Relaxed crystal structures

CuZn (Pm-3m), relaxed in r2SCAN:
{"group": "Pm-3m", "cell": {"a": 2.919}, "sites": [["Cu", "1a", 0, 0, 0], ["Zn", "1b", 0.5, 0.5, 0.5]]}

NiZn (P4/mmm), relaxed in r2SCAN:
{"group": "P4/mmm", "cell": {"a": 2.691, "c": 3.192}, "sites": [["Ni", "1a", 0, 0, 0], ["Zn", "1d", 0.5, 0.5, 0.5]]}

TiZn (Pm-3m), relaxed in r2SCAN:
{"group": "Pm-3m", "cell": {"a": 3.121}, "sites": [["Ti", "1a", 0, 0, 0], ["Zn", "1b", 0.5, 0.5, 0.5]]}

TiZn (P4/mmm), relaxed in r2SCAN:
{"group": "P4/mmm", "cell": {"a": 2.811, "c": 3.882}, "sites": [["Ti", "1a", 0, 0, 0], ["Zn", "1d", 0.5, 0.5, 0.5]]}

MnZn (Pm-3m), relaxed in r2SCAN:
{"group": "Pm-3m", "cell": {"a": 3.043}, "sites": [["Mn", "1a", 0, 0, 0], ["Zn", "1b", 0.5, 0.5, 0.5]]}

PdZn (P4/mmm), relaxed in r2SCAN:
{"group": "P4/mmm", "cell": {"a": 2.885, "c": 3.346}, "sites": [["Pd", "1a", 0, 0, 0], ["Zn", "1d", 0.5, 0.5, 0.5]]}

AgZn (Pm-3m), relaxed in r2SCAN:
{"group": "Pm-3m", "cell": {"a": 3.141}, "sites": [["Ag", "1a", 0, 0, 0], ["Zn", "1b", 0.5, 0.5, 0.5]]}

CuZn (I41/amd), relaxed in r2SCAN:
{"group": "I4_1/amd", "origin": 1, "cell": {"a": 3.6, "c": 7.69}, "sites": [["Cu", "4a", 0, 0, 0], ["Zn", "4b", 0, 0, 0.5]]}

NiZn (P4/mmm), relaxed in r2SCAN:
{"group": "P4/mmm", "cell": {"a": 2.898, "c": 2.754}, "sites": [["Ni", "1a", 0, 0, 0], ["Zn", "1d", 0.5, 0.5, 0.5]]}

CuZn (Cmmm), relaxed in r2SCAN:
{"group": "Cmmm", "cell": {"a": 3.491, "b": 11.382, "c": 3.758}, "sites": [["Cu", "2a", 0, 0, 0], ["Cu", "4j", 0, 0.166, 0.5], ["Zn", "2c", 0.5, 0, 0.5], ["Zn", "4i", 0, 0.3334, 0]]}
